Relaxed surfaces of BaRh2B2 (Fddd)

Miller indices refer to the conventional cell with roughly a = 6.3 Å, b = 9.6 Å, c = 10.8 Å. A slab's termination, or an adsorbate's site, needn't be the most stable one. Unless it was free, the lattice is the bulk crystal's, which may come from another functional.

A (111) slab (8 B, 4 Ba and 8 Rh atoms), relaxed in RPBE:
20
Lattice="5.7447 0 0 -1.7229 6.0595 0 0 0 24.0984" pbc="T T F"
Ba 4.432 1.374 7.665
B 2.856 3.97 8.541
Rh 1.468 2.497 8.677
B 1.727 0.581 9.43
Rh -1.358 4.932 9.548
Rh 1.487 5.116 9.663
B 0.076 3.387 9.89
Rh 0.258 1.394 10.905
B 3.017 5.783 11.032
Ba 3.176 2.563 11.456
Ba 0.269 4.982 12.642
B 0.429 1.762 13.067
Rh 4.91 0.092 13.194
B 3.37 4.158 14.208
Rh 1.958 2.429 14.436
Rh 4.803 2.613 14.551
B 3.441 0.905 14.669
Rh 1.978 5.049 15.421
B 0.59 3.576 15.557
Ba 0.737 0.111 16.433

A (111) slab with H added as an adsorbate (16 B, 8 Ba, 1 H and 16 Rh atoms), relaxed in RPBE with the first 20 atoms held:
41
Lattice="4.0218 6.0595 0 -7.4675 6.0595 0 0 0 24.0984" pbc="T T F"
Ba -1.313 1.374 6.415
Ba -3.036 7.434 6.415
B -2.889 3.97 7.291
B -4.612 10.029 7.291
Rh 1.468 2.497 7.427
Rh -0.255 8.556 7.427
B -5.74 6.64 8.18
B 0.005 6.64 8.18
Rh -1.358 4.932 8.298
Rh -3.08 10.992 8.298
Rh -4.257 5.116 8.413
Rh 1.487 5.116 8.413
B 0.076 3.387 8.64
B -1.647 9.446 8.64
Rh 0.258 1.394 9.655
Rh -1.465 7.453 9.655
B -2.728 5.783 9.782
B 3.017 5.783 9.782
Ba -2.568 2.563 10.206
Ba -4.291 8.623 10.206
Ba -5.484 4.985 11.369
Ba 0.278 4.996 11.395
B 0.42 1.778 11.818
B -1.284 7.801 11.829
Rh 3.196 6.157 11.944
Rh -2.572 6.145 11.964
B -2.338 4.187 12.968
B -4.094 10.225 12.957
Rh -5.494 8.501 13.18
Rh 0.259 8.526 13.168
Rh -0.931 2.626 13.296
Rh -2.651 8.689 13.298
B -4.014 6.974 13.421
B 1.726 6.973 13.414
Rh 2.002 5.06 14.175
B 0.6 3.612 14.296
Rh -3.766 5.078 14.251
B -1.096 9.65 14.261
Ba -6.681 6.235 15.204
Ba -0.934 6.242 15.204
H -3.928 5.717 15.804

A (111) slab with H added as an adsorbate (16 B, 8 Ba, 1 H and 16 Rh atoms), relaxed in RPBE with the first 20 atoms held:
41
Lattice="4.0218 6.0595 0 -7.4675 6.0595 0 0 0 24.0984" pbc="T T F"
Ba -1.313 1.374 6.415
Ba -3.036 7.434 6.415
B -2.889 3.97 7.291
B -4.612 10.029 7.291
Rh 1.468 2.497 7.427
Rh -0.255 8.556 7.427
B -5.74 6.64 8.18
B 0.005 6.64 8.18
Rh -1.358 4.932 8.298
Rh -3.08 10.992 8.298
Rh -4.257 5.116 8.413
Rh 1.487 5.116 8.413
B 0.076 3.387 8.64
B -1.647 9.446 8.64
Rh 0.258 1.394 9.655
Rh -1.465 7.453 9.655
B -2.728 5.783 9.782
B 3.017 5.783 9.782
Ba -2.568 2.563 10.206
Ba -4.291 8.623 10.206
Ba -5.469 4.998 11.378
Ba 0.268 4.976 11.386
B 0.432 1.751 11.837
B -1.295 7.837 11.806
Rh -2.548 6.155 11.945
Rh 3.169 6.152 11.969
B -4.07 10.233 12.928
B -2.354 4.176 12.959
Rh -5.497 8.498 13.177
Rh 0.248 8.515 13.172
Rh -0.937 2.629 13.325
Rh -2.653 8.689 13.278
B -4.02 6.972 13.405
B 1.719 7 13.461
Rh -3.755 5.06 14.166
Rh 2.002 5.069 14.169
B 0.609 3.583 14.323
B -1.128 9.661 14.296
Ba -6.688 6.187 15.172
Ba -1.029 6.296 15.154
H 0.949 4.266 15.462

A (111) slab with N added as an adsorbate (16 B, 8 Ba, 1 N and 16 Rh atoms), relaxed in RPBE with the first 20 atoms held:
41
Lattice="4.0218 6.0595 0 -7.4675 6.0595 0 0 0 24.0984" pbc="T T F"
Ba -1.313 1.374 6.415
Ba -3.036 7.434 6.415
B -2.889 3.97 7.291
B -4.612 10.029 7.291
Rh 1.468 2.497 7.427
Rh -0.255 8.556 7.427
B -5.74 6.64 8.18
B 0.005 6.64 8.18
Rh -1.358 4.932 8.298
Rh -3.08 10.992 8.298
Rh -4.257 5.116 8.413
Rh 1.487 5.116 8.413
B 0.076 3.387 8.64
B -1.647 9.446 8.64
Rh 0.258 1.394 9.655
Rh -1.465 7.453 9.655
B -2.728 5.783 9.782
B 3.017 5.783 9.782
Ba -2.568 2.563 10.206
Ba -4.291 8.623 10.206
Ba -5.47 4.965 11.443
Ba 0.258 4.976 11.388
B 0.424 1.75 11.809
B -1.308 7.838 11.824
Rh -2.544 6.132 11.909
Rh 3.188 6.133 11.926
B -2.407 4.158 12.972
B -4.128 10.188 12.968
Rh -5.532 8.468 13.175
Rh 0.203 8.49 13.21
Rh -0.952 2.589 13.274
Rh -2.71 8.632 13.27
B -4.005 6.962 13.378
B 1.7 6.972 13.393
Rh 1.948 5.049 14.148
Rh -3.73 5.12 14.178
B 0.56 3.576 14.277
B -1.32 9.547 14.563
Ba -1.014 6.148 15.188
Ba -6.815 6.205 15.36
N -5.048 4.296 15.612

A (111) slab with N added as an adsorbate (16 B, 8 Ba, 1 N and 16 Rh atoms), relaxed in RPBE with the first 20 atoms held:
41
Lattice="4.0218 6.0595 0 -7.4675 6.0595 0 0 0 24.0984" pbc="T T F"
Ba -1.313 1.374 6.415
Ba -3.036 7.434 6.415
B -2.889 3.97 7.291
B -4.612 10.029 7.291
Rh 1.468 2.497 7.427
Rh -0.255 8.556 7.427
B -5.74 6.64 8.18
B 0.005 6.64 8.18
Rh -1.358 4.932 8.298
Rh -3.08 10.992 8.298
Rh -4.257 5.116 8.413
Rh 1.487 5.116 8.413
B 0.076 3.387 8.64
B -1.647 9.446 8.64
Rh 0.258 1.394 9.655
Rh -1.465 7.453 9.655
B -2.728 5.783 9.782
B 3.017 5.783 9.782
Ba -2.568 2.563 10.206
Ba -4.291 8.623 10.206
Ba 0.243 4.943 11.401
Ba -5.464 4.998 11.39
B 0.438 1.731 11.808
B -1.323 7.846 11.816
Rh 3.186 6.077 11.868
Rh -2.576 6.198 11.955
B -4.176 10.22 12.93
Rh -0.965 2.37 13.203
Rh -5.542 8.524 13.23
Rh 0.178 8.551 13.176
B -2.194 4.362 13.336
B 1.676 6.944 13.299
B -4.082 7.05 13.35
Rh -2.7 8.72 13.28
N -0.968 4.274 14.104
Rh 2 5.148 14.183
Rh -3.9 5.182 14.209
B 0.364 3.923 14.348
B -1.194 9.723 14.26
Ba -6.806 6.226 15.202
Ba -0.993 6.647 15.316
